Relaxed surfaces of W3B2 (Fddd)

Miller indices refer to the conventional cell with roughly a = 4.3 Å, b = 13.0 Å, c = 16.4 Å. A slab's termination, or an adsorbate's site, needn't be the most stable one. Unless it was free, the lattice is the bulk crystal's, which may come from another functional.

A (010) slab (32 B and 48 W atoms), relaxed in RPBE:
80
Lattice="4.384 0 0 0 16.9376 0 0 0 27.8994" pbc="T T F"
W 3.323 7.672 7.504
W 1.061 9.266 7.504
B 4.342 5.739 8.411
B 0.042 11.199 8.411
B 2.186 2.707 8.457
B 2.198 14.23 8.457
W 0.006 3.351 8.622
W 2.182 5.059 8.575
W 2.202 11.879 8.575
W 4.378 13.586 8.622
B 3.265 1.452 9.181
B 1.119 15.485 9.181
W 1.112 7.551 9.524
W 3.272 9.387 9.524
W 1.077 0.927 9.587
B 3.276 6.844 9.577
B 1.108 10.093 9.577
W 3.307 16.011 9.587
W 2.166 3.386 10.677
W 0.001 5.077 10.665
W 4.383 11.861 10.665
W 2.218 13.551 10.677
B 1.08 1.596 11.745
B 3.304 15.341 11.745
W 3.291 0.881 11.761
B 1.108 6.888 11.798
W 3.283 7.596 11.762
W 1.101 9.342 11.762
B 3.276 10.05 11.798
W 1.093 16.057 11.761
B 2.202 2.634 12.838
W 2.192 5.114 12.85
B 4.366 5.829 12.841
B 0.018 11.109 12.841
W 2.192 11.823 12.85
B 2.182 14.303 12.838
W 4.377 3.349 12.853
W 0.007 13.588 12.853
W 1.094 0.846 13.92
W 3.29 16.092 13.92
W 1.094 7.623 13.979
W 3.29 9.315 13.979
W 2.192 3.355 15.05
W 4.377 5.119 15.047
W 0.007 11.818 15.047
W 2.192 13.583 15.05
B 4.366 2.64 15.059
B 2.202 5.834 15.061
B 2.182 11.103 15.061
B 0.018 14.298 15.059
W 3.283 0.873 16.137
B 1.108 1.581 16.101
W 3.291 7.588 16.138
W 1.093 9.35 16.138
B 3.276 15.357 16.101
W 1.101 16.065 16.137
B 1.08 6.873 16.154
B 3.304 10.065 16.154
W 0.001 3.392 17.234
W 2.166 5.082 17.222
W 2.218 11.855 17.222
W 4.383 13.546 17.234
B 3.276 1.625 18.323
W 1.077 7.542 18.312
W 3.307 9.396 18.312
B 1.108 15.313 18.323
W 1.112 0.918 18.375
W 3.272 16.019 18.375
B 3.265 7.017 18.719
B 1.119 9.921 18.719
W 2.182 3.41 19.324
W 0.006 5.118 19.277
W 4.378 11.82 19.277
W 2.202 13.528 19.324
B 2.186 5.762 19.442
B 2.198 11.176 19.442
B 4.342 2.73 19.489
B 0.042 14.208 19.489
W 3.323 0.797 20.395
W 1.061 16.141 20.395

A (010) slab with OH added as an adsorbate (64 B, 1 H, 1 O and 96 W atoms), relaxed in RPBE with the first 84 atoms held:
162
Lattice="8.768 0 0 0 16.9376 0 0 0 27.8994" pbc="T T F"
W 3.323 7.672 6.254
W 7.707 7.672 6.254
W 1.061 9.266 6.254
W 5.445 9.266 6.254
B 2.186 2.707 7.207
B 6.57 2.707 7.207
B 4.342 5.739 7.161
B 8.726 5.739 7.161
B 0.042 11.199 7.161
B 4.426 11.199 7.161
B 2.198 14.23 7.207
B 6.582 14.23 7.207
W 2.182 5.059 7.325
W 6.566 5.059 7.325
W 2.202 11.879 7.325
W 6.586 11.879 7.325
W 0.006 3.351 7.372
W 4.39 3.351 7.372
W 4.378 13.586 7.372
W 8.762 13.586 7.372
B 3.265 1.452 7.931
B 7.649 1.452 7.931
B 1.119 15.485 7.931
B 5.503 15.485 7.931
W 1.077 0.927 8.337
W 5.461 0.927 8.337
B 3.276 6.844 8.327
B 7.66 6.844 8.327
W 1.112 7.551 8.274
W 5.496 7.551 8.274
W 3.272 9.387 8.274
W 7.656 9.387 8.274
B 1.108 10.093 8.327
B 5.492 10.093 8.327
W 3.307 16.011 8.337
W 7.691 16.011 8.337
W 2.166 3.386 9.427
W 6.55 3.386 9.427
W 0.001 5.077 9.415
W 4.386 5.077 9.415
W 4.383 11.861 9.415
W 8.767 11.861 9.415
W 2.218 13.551 9.427
W 6.602 13.551 9.427
W 3.291 0.881 10.511
W 7.675 0.881 10.511
B 1.08 1.596 10.495
B 5.464 1.596 10.495
B 1.108 6.888 10.548
B 5.492 6.888 10.548
W 3.283 7.596 10.512
W 7.667 7.596 10.512
W 1.101 9.342 10.512
W 5.485 9.342 10.512
B 3.276 10.05 10.548
B 7.66 10.05 10.548
B 3.304 15.341 10.495
B 7.688 15.341 10.495
W 1.093 16.057 10.511
W 5.477 16.057 10.511
B 2.202 2.634 11.588
B 6.586 2.634 11.588
W 4.377 3.349 11.603
W 8.761 3.349 11.603
W 2.192 5.114 11.6
W 6.576 5.114 11.6
B 4.366 5.829 11.591
B 8.75 5.829 11.591
B 0.018 11.109 11.591
B 4.402 11.109 11.591
W 2.192 11.823 11.6
W 6.576 11.823 11.6
W 0.007 13.588 11.603
W 4.391 13.588 11.603
B 2.182 14.303 11.588
B 6.566 14.303 11.588
W 1.094 0.846 12.67
W 5.478 0.846 12.67
W 1.094 7.623 12.729
W 5.478 7.623 12.729
W 3.29 9.315 12.729
W 7.674 9.315 12.729
W 3.29 16.092 12.67
W 7.674 16.092 12.67
B 4.366 2.643 13.811
B 8.751 2.641 13.808
W 2.194 3.358 13.801
W 6.578 3.352 13.8
W 4.38 5.117 13.798
W 8.762 5.119 13.797
B 2.204 5.833 13.811
B 6.587 5.833 13.812
B 2.18 11.104 13.811
B 6.565 11.105 13.812
W 0.004 11.82 13.798
W 4.39 11.819 13.797
W 2.19 13.579 13.801
W 6.574 13.585 13.801
B 0.018 14.295 13.81
B 4.401 14.297 13.808
B 1.111 1.584 14.845
B 3.273 15.354 14.844
W 3.285 0.873 14.886
W 7.665 0.873 14.883
B 5.49 1.579 14.857
B 1.08 6.872 14.904
B 5.465 6.872 14.905
W 3.293 7.587 14.889
W 7.675 7.589 14.888
W 1.091 9.35 14.888
W 5.477 9.348 14.888
B 3.304 10.065 14.905
B 7.687 10.065 14.905
B 7.662 15.358 14.856
W 1.099 16.064 14.886
W 5.486 16.064 14.883
W 0.007 3.392 15.981
W 4.392 3.391 15.988
W 2.171 5.083 15.971
W 6.555 5.082 15.975
W 2.213 11.855 15.972
W 6.597 11.855 15.975
W 4.377 13.546 15.981
W 8.76 13.547 15.988
W 1.115 0.923 17.105
W 5.496 0.898 17.146
B 3.282 1.627 17.066
B 7.669 1.617 17.075
W 1.078 7.54 17.061
W 5.465 7.542 17.064
W 3.305 9.398 17.062
W 7.687 9.395 17.064
B 1.102 15.311 17.066
B 5.482 15.321 17.074
W 3.268 16.015 17.104
W 7.655 16.039 17.146
B 3.271 7.018 17.472
B 7.654 7.007 17.461
B 1.113 9.918 17.472
B 5.497 9.931 17.461
W 0.016 5.111 18.033
W 4.396 5.11 18.027
W 4.368 11.826 18.034
W 8.757 11.827 18.027
W 2.192 3.412 18.073
W 6.572 3.403 18.065
W 2.192 13.525 18.073
W 6.58 13.534 18.064
B 8.733 2.699 18.232
B 2.191 5.764 18.192
B 6.577 5.756 18.191
B 2.194 11.174 18.192
B 6.576 11.182 18.191
B 4.42 14.24 18.232
B 4.357 2.731 18.257
B 0.027 14.207 18.256
W 3.256 0.79 19.126
W 1.128 16.146 19.127
W 7.751 0.805 19.192
W 5.402 16.13 19.192
O 6.578 16.933 20.718
H 6.602 16.902 21.686

A (010) slab with OH added as an adsorbate (64 B, 1 H, 1 O and 96 W atoms), relaxed in RPBE with the first 84 atoms held:
162
Lattice="8.768 0 0 0 16.9376 0 0 0 27.8994" pbc="T T F"
W 3.323 7.672 6.254
W 7.707 7.672 6.254
W 1.061 9.266 6.254
W 5.445 9.266 6.254
B 2.186 2.707 7.207
B 6.57 2.707 7.207
B 4.342 5.739 7.161
B 8.726 5.739 7.161
B 0.042 11.199 7.161
B 4.426 11.199 7.161
B 2.198 14.23 7.207
B 6.582 14.23 7.207
W 2.182 5.059 7.325
W 6.566 5.059 7.325
W 2.202 11.879 7.325
W 6.586 11.879 7.325
W 0.006 3.351 7.372
W 4.39 3.351 7.372
W 4.378 13.586 7.372
W 8.762 13.586 7.372
B 3.265 1.452 7.931
B 7.649 1.452 7.931
B 1.119 15.485 7.931
B 5.503 15.485 7.931
W 1.077 0.927 8.337
W 5.461 0.927 8.337
B 3.276 6.844 8.327
B 7.66 6.844 8.327
W 1.112 7.551 8.274
W 5.496 7.551 8.274
W 3.272 9.387 8.274
W 7.656 9.387 8.274
B 1.108 10.093 8.327
B 5.492 10.093 8.327
W 3.307 16.011 8.337
W 7.691 16.011 8.337
W 2.166 3.386 9.427
W 6.55 3.386 9.427
W 0.001 5.077 9.415
W 4.386 5.077 9.415
W 4.383 11.861 9.415
W 8.767 11.861 9.415
W 2.218 13.551 9.427
W 6.602 13.551 9.427
W 3.291 0.881 10.511
W 7.675 0.881 10.511
B 1.08 1.596 10.495
B 5.464 1.596 10.495
B 1.108 6.888 10.548
B 5.492 6.888 10.548
W 3.283 7.596 10.512
W 7.667 7.596 10.512
W 1.101 9.342 10.512
W 5.485 9.342 10.512
B 3.276 10.05 10.548
B 7.66 10.05 10.548
B 3.304 15.341 10.495
B 7.688 15.341 10.495
W 1.093 16.057 10.511
W 5.477 16.057 10.511
B 2.202 2.634 11.588
B 6.586 2.634 11.588
W 4.377 3.349 11.603
W 8.761 3.349 11.603
W 2.192 5.114 11.6
W 6.576 5.114 11.6
B 4.366 5.829 11.591
B 8.75 5.829 11.591
B 0.018 11.109 11.591
B 4.402 11.109 11.591
W 2.192 11.823 11.6
W 6.576 11.823 11.6
W 0.007 13.588 11.603
W 4.391 13.588 11.603
B 2.182 14.303 11.588
B 6.566 14.303 11.588
W 1.094 0.846 12.67
W 5.478 0.846 12.67
W 1.094 7.623 12.729
W 5.478 7.623 12.729
W 3.29 9.315 12.729
W 7.674 9.315 12.729
W 3.29 16.092 12.67
W 7.674 16.092 12.67
B 4.365 2.638 13.806
B 8.747 2.641 13.808
W 2.191 3.353 13.799
W 6.574 3.356 13.802
W 4.377 5.12 13.797
W 8.761 5.117 13.798
B 2.201 5.833 13.812
B 6.586 5.833 13.811
B 2.181 11.103 13.811
B 6.565 11.105 13.812
W 0.006 11.818 13.796
W 4.389 11.819 13.796
W 2.19 13.581 13.796
W 6.574 13.583 13.801
B 0.02 14.298 13.807
B 4.4 14.299 13.809
B 7.66 15.358 14.849
W 3.286 0.874 14.885
W 7.664 0.873 14.892
B 1.108 1.581 14.851
B 5.49 1.581 14.853
B 1.079 6.872 14.904
B 5.463 6.873 14.904
W 3.291 7.587 14.889
W 7.675 7.588 14.888
W 1.093 9.349 14.887
W 5.477 9.35 14.888
B 3.304 10.065 14.904
B 7.688 10.066 14.905
B 3.27 15.354 14.861
W 1.099 16.068 14.889
W 5.484 16.062 14.889
W 0.008 3.388 15.983
W 4.375 3.392 15.98
W 2.17 5.083 15.973
W 6.549 5.081 15.971
W 2.218 11.857 15.97
W 6.604 11.855 15.972
W 4.374 13.549 15.981
W 8.755 13.548 15.98
W 1.129 0.916 17.131
W 5.473 0.91 17.147
B 3.289 1.612 17.092
B 7.658 1.619 17.073
W 1.076 7.543 17.062
W 5.46 7.542 17.061
W 3.305 9.392 17.063
W 7.691 9.395 17.064
B 1.11 15.308 17.07
B 5.492 15.308 17.068
W 3.278 16.013 17.113
W 7.653 16.018 17.122
B 3.266 7.007 17.457
B 7.649 7.018 17.469
B 1.117 9.921 17.468
B 5.499 9.92 17.471
W 0.01 5.116 18.025
W 4.39 5.109 18.029
W 4.379 11.826 18.022
W 8.759 11.82 18.026
W 2.176 3.397 18.072
W 6.565 3.415 18.058
W 2.202 13.528 18.067
W 6.582 13.528 18.088
B 4.351 2.716 18.224
B 8.721 2.74 18.24
B 2.183 5.756 18.189
B 6.569 5.763 18.189
B 2.197 11.177 18.189
B 6.58 11.175 18.194
B 0.041 14.204 18.224
B 4.419 14.207 18.231
W 7.721 0.8 19.147
W 1.056 16.161 19.129
W 5.499 16.157 19.12
W 3.294 0.888 19.322
O 3.343 1.127 21.215
H 3.01 0.643 21.983
